Relaxed structures from a DFT study of the recoil ejection of Br from the surface of initially bare Si(100), with buckled dimers (p(2×2)), then modified (added HBr: 1.7 per nm²)

They can include metastable forms, forms that only their symmetry keeps from distorting, and reference structures, such as a clean host or a free molecule. Many lattices were held, and may come from another functional. Learned potentials proposed many of the starting structures, and made any amorphous part.

A slab (2 Br, 18 H and 56 Si atoms), relaxed in r2SCAN with the first 32 atoms held:
76
Lattice="10.8715 0 0 0 10.8715 0 0 0 25" pbc="T T F"
H 0.814 0.797 2.007
H 6.227 0.815 2
H 1.92 1.904 2.007
H 7.338 1.927 2
H 3.515 3.532 2.007
H 8.969 3.509 2
H 4.622 4.638 2.007
H 10.08 4.62 2
H 6.25 6.233 2.007
H 0.791 6.251 2
H 7.356 7.339 2.007
H 1.903 7.362 2
H 3.533 8.945 2
H 8.951 8.968 2.007
H 4.644 10.056 2
H 10.057 10.074 2.007
Si 0 0 2.929
Si 5.436 0 2.929
Si 2.718 2.718 2.929
Si 8.154 2.718 2.929
Si 0 5.436 2.929
Si 5.436 5.436 2.929
Si 2.718 8.154 2.929
Si 8.154 8.154 2.929
Si 4.077 1.359 4.287
Si 9.513 1.359 4.287
Si 1.359 4.077 4.287
Si 6.795 4.077 4.287
Si 4.077 6.795 4.287
Si 9.513 6.795 4.287
Si 1.359 9.513 4.287
Si 6.795 9.513 4.287
Si 8.124 0.035 5.642
Si 5.449 2.705 5.646
Si 10.848 2.741 5.642
Si 8.189 5.404 5.646
Si 2.683 5.467 5.646
Si 0.024 8.131 5.642
Si 5.422 8.166 5.646
Si 2.747 10.837 5.642
Si 1.359 1.346 6.901
Si 4.059 4.086 6.92
Si 6.812 6.785 6.92
Si 9.513 9.526 6.9
Si 6.789 1.377 7.088
Si 9.526 4.075 7.099
Si 1.345 6.797 7.099
Si 4.082 9.494 7.088
Si 0 0 8.225
Si 2.687 2.726 8.227
Si 8.185 8.146 8.225
Si 5.436 5.435 8.252
Si 5.436 0 8.473
Si 8.146 2.73 8.5
Si 0 5.436 8.52
Si 2.726 8.141 8.501
Si 9.58 1.279 9.718
Si 3.977 1.404 9.72
Si 6.894 9.467 9.718
Si 1.291 9.593 9.718
Si 1.486 4.039 9.757
Si 6.805 4.231 9.787
Si 4.066 6.638 9.787
Si 9.386 6.833 9.756
Si 4.727 3.47 10.503
Si 6.145 7.4 10.5
Si 0.497 2.237 10.909
Si 10.374 8.635 10.91
Si 2.183 0.516 10.963
Si 8.688 10.355 10.962
Si 3.122 4.989 11.21
Si 7.75 5.881 11.207
H 2.563 0.162 12.357
H 8.305 10.713 12.354
Br 10.744 2.796 12.994
Br 0.128 8.074 12.993
